Relaxed structures from a DFT study of a single Rh adatom at an A step (with a square microfacet), with Mn in every second site of its edge, of Rh(111)

They can include metastable forms and reference structures, such as a clean host or a free molecule. Learned potentials proposed many of the starting structures, and made any amorphous part.

A clean slab (Mn2Rh78, net moment 9.9 μB), relaxed in r2SCAN+rVV10 with the first 40 atoms held:
80
Lattice="10.7147 0 0 0 11.0444 0 0 0 24.2" pbc="T T F"
Rh 0 1.299 2
Rh 2.679 1.299 2
Rh 5.357 1.299 2
Rh 8.036 1.299 2
Rh 1.339 10.07 2.459
Rh 4.018 10.07 2.459
Rh 6.697 10.07 2.459
Rh 9.375 10.07 2.459
Rh 0 7.796 2.919
Rh 2.679 7.796 2.919
Rh 5.357 7.796 2.919
Rh 8.036 7.796 2.919
Rh 1.339 5.522 3.378
Rh 4.018 5.522 3.378
Rh 6.697 5.522 3.378
Rh 9.375 5.522 3.378
Rh 0 3.248 3.837
Rh 2.679 3.248 3.837
Rh 5.357 3.248 3.837
Rh 8.036 3.248 3.837
Rh 1.339 0.974 4.297
Rh 4.018 0.974 4.297
Rh 6.697 0.974 4.297
Rh 9.375 0.974 4.297
Rh 0 9.745 4.756
Rh 2.679 9.745 4.756
Rh 5.357 9.745 4.756
Rh 8.036 9.745 4.756
Rh 1.339 7.471 5.216
Rh 4.018 7.471 5.216
Rh 6.697 7.471 5.216
Rh 9.375 7.471 5.216
Rh 0 5.197 5.675
Rh 2.679 5.197 5.675
Rh 5.357 5.197 5.675
Rh 8.036 5.197 5.675
Rh 1.339 2.924 6.134
Rh 4.018 2.924 6.134
Rh 6.697 2.924 6.134
Rh 9.375 2.924 6.134
Rh -0.001 0.654 6.59
Rh 2.679 0.654 6.59
Rh 5.357 0.654 6.59
Rh 8.037 0.654 6.59
Rh 1.339 9.438 7.028
Rh 4.018 9.426 7.022
Rh 6.697 9.438 7.028
Rh 9.375 9.426 7.022
Rh -0.001 7.167 7.494
Rh 2.68 7.167 7.494
Rh 5.356 7.167 7.494
Rh 8.037 7.167 7.494
Rh 1.339 4.894 7.929
Rh 4.018 4.886 7.93
Rh 6.697 4.894 7.929
Rh 9.375 4.886 7.93
Rh 0 2.596 8.398
Rh 2.678 2.596 8.398
Rh 5.358 2.596 8.398
Rh 8.036 2.596 8.398
Rh 1.339 0.325 8.931
Rh 4.018 0.322 8.915
Rh 6.697 0.325 8.931
Rh 9.375 0.322 8.915
Rh 0.003 9.115 9.291
Rh 2.676 9.115 9.291
Rh 5.36 9.115 9.291
Rh 8.033 9.115 9.291
Rh 1.339 6.843 9.759
Rh 4.018 6.826 9.757
Rh 6.697 6.843 9.759
Rh 9.375 6.826 9.757
Rh 0.005 4.58 10.191
Rh 2.674 4.58 10.191
Rh 5.363 4.58 10.191
Rh 8.031 4.58 10.191
Rh 1.339 2.336 10.619
Rh 6.697 2.336 10.619
Mn 4.018 2.303 10.661
Mn 9.375 2.303 10.661

A clean slab (Mn2Rh78, net moment 6.6 μB), relaxed in PBEsol with the first 40 atoms held:
80
Lattice="10.692 0 0 0 11.0211 0 0 0 24.1489" pbc="T T F"
Rh 0 1.297 1.996
Rh 2.673 1.297 1.996
Rh 5.346 1.297 1.996
Rh 8.019 1.297 1.996
Rh 1.337 10.049 2.454
Rh 4.01 10.049 2.454
Rh 6.683 10.049 2.454
Rh 9.355 10.049 2.454
Rh 0 7.78 2.913
Rh 2.673 7.78 2.913
Rh 5.346 7.78 2.913
Rh 8.019 7.78 2.913
Rh 1.337 5.511 3.371
Rh 4.01 5.511 3.371
Rh 6.683 5.511 3.371
Rh 9.355 5.511 3.371
Rh 0 3.241 3.829
Rh 2.673 3.241 3.829
Rh 5.346 3.241 3.829
Rh 8.019 3.241 3.829
Rh 1.337 0.972 4.288
Rh 4.01 0.972 4.288
Rh 6.683 0.972 4.288
Rh 9.355 0.972 4.288
Rh 0 9.725 4.746
Rh 2.673 9.725 4.746
Rh 5.346 9.725 4.746
Rh 8.019 9.725 4.746
Rh 1.337 7.455 5.205
Rh 4.01 7.455 5.205
Rh 6.683 7.455 5.205
Rh 9.355 7.455 5.205
Rh 0 5.186 5.663
Rh 2.673 5.186 5.663
Rh 5.346 5.186 5.663
Rh 8.019 5.186 5.663
Rh 1.337 2.917 6.122
Rh 4.01 2.917 6.122
Rh 6.683 2.917 6.122
Rh 9.355 2.917 6.122
Rh 0 0.653 6.569
Rh 2.673 0.653 6.569
Rh 5.346 0.653 6.569
Rh 8.018 0.653 6.569
Rh 1.337 9.42 7.005
Rh 4.01 9.41 6.999
Rh 6.683 9.42 7.005
Rh 9.355 9.41 6.999
Rh -0.001 7.154 7.47
Rh 2.674 7.154 7.47
Rh 5.345 7.154 7.47
Rh 8.02 7.154 7.47
Rh 1.337 4.883 7.904
Rh 4.01 4.877 7.907
Rh 6.683 4.883 7.904
Rh 9.355 4.877 7.907
Rh -0.001 2.587 8.378
Rh 2.674 2.587 8.378
Rh 5.345 2.587 8.378
Rh 8.02 2.587 8.378
Rh 1.337 0.322 8.909
Rh 4.01 0.327 8.906
Rh 6.683 0.322 8.909
Rh 9.355 0.327 8.906
Rh 0.003 9.092 9.259
Rh 2.67 9.092 9.259
Rh 5.349 9.092 9.259
Rh 8.016 9.092 9.259
Rh 1.337 6.837 9.721
Rh 4.01 6.802 9.724
Rh 6.683 6.837 9.721
Rh 9.355 6.802 9.724
Rh 0.004 4.572 10.156
Rh 2.669 4.572 10.156
Rh 5.35 4.572 10.156
Rh 8.015 4.572 10.156
Rh 1.337 2.341 10.576
Rh 6.683 2.341 10.576
Mn 4.01 2.353 10.553
Mn 9.355 2.353 10.553

A clean slab (Mn2Rh78, net moment 6.8 μB), relaxed in RPBE with the first 40 atoms held:
80
Lattice="10.9002 0 0 0 11.2357 0 0 0 24.6191" pbc="T T F"
Rh 0 1.322 2.035
Rh 2.725 1.322 2.035
Rh 5.45 1.322 2.035
Rh 8.175 1.322 2.035
Rh 1.363 10.244 2.502
Rh 4.088 10.244 2.502
Rh 6.813 10.244 2.502
Rh 9.538 10.244 2.502
Rh 0 7.931 2.969
Rh 2.725 7.931 2.969
Rh 5.45 7.931 2.969
Rh 8.175 7.931 2.969
Rh 1.363 5.618 3.437
Rh 4.088 5.618 3.437
Rh 6.813 5.618 3.437
Rh 9.538 5.618 3.437
Rh 0 3.305 3.904
Rh 2.725 3.305 3.904
Rh 5.45 3.305 3.904
Rh 8.175 3.305 3.904
Rh 1.363 0.991 4.371
Rh 4.088 0.991 4.371
Rh 6.813 0.991 4.371
Rh 9.538 0.991 4.371
Rh 0 9.914 4.839
Rh 2.725 9.914 4.839
Rh 5.45 9.914 4.839
Rh 8.175 9.914 4.839
Rh 1.363 7.601 5.306
Rh 4.088 7.601 5.306
Rh 6.813 7.601 5.306
Rh 9.538 7.601 5.306
Rh 0 5.287 5.773
Rh 2.725 5.287 5.773
Rh 5.45 5.287 5.773
Rh 8.175 5.287 5.773
Rh 1.363 2.974 6.241
Rh 4.088 2.974 6.241
Rh 6.813 2.974 6.241
Rh 9.538 2.974 6.241
Rh 0 0.667 6.692
Rh 2.725 0.667 6.692
Rh 5.45 0.667 6.692
Rh 8.175 0.667 6.692
Rh 1.363 9.605 7.136
Rh 4.088 9.592 7.128
Rh 6.813 9.605 7.136
Rh 9.538 9.592 7.128
Rh -0.001 7.293 7.611
Rh 2.726 7.293 7.611
Rh 5.449 7.293 7.611
Rh 8.176 7.293 7.611
Rh 1.363 4.977 8.054
Rh 4.088 4.969 8.058
Rh 6.813 4.977 8.054
Rh 9.538 4.969 8.058
Rh 0.001 2.636 8.539
Rh 2.724 2.636 8.539
Rh 5.451 2.636 8.539
Rh 8.175 2.636 8.539
Rh 1.363 0.33 9.078
Rh 4.088 0.329 9.068
Rh 6.813 0.33 9.078
Rh 9.538 0.329 9.068
Rh 0.004 9.27 9.434
Rh 2.722 9.27 9.434
Rh 5.454 9.27 9.434
Rh 8.172 9.27 9.434
Rh 4.088 6.933 9.911
Rh 9.538 6.933 9.911
Rh 1.363 6.972 9.908
Rh 6.813 6.972 9.908
Rh 0.007 4.666 10.353
Rh 2.718 4.666 10.353
Rh 5.457 4.666 10.353
Rh 8.168 4.666 10.353
Rh 1.363 2.383 10.793
Mn 4.088 2.381 10.793
Rh 6.813 2.383 10.793
Mn 9.538 2.381 10.793
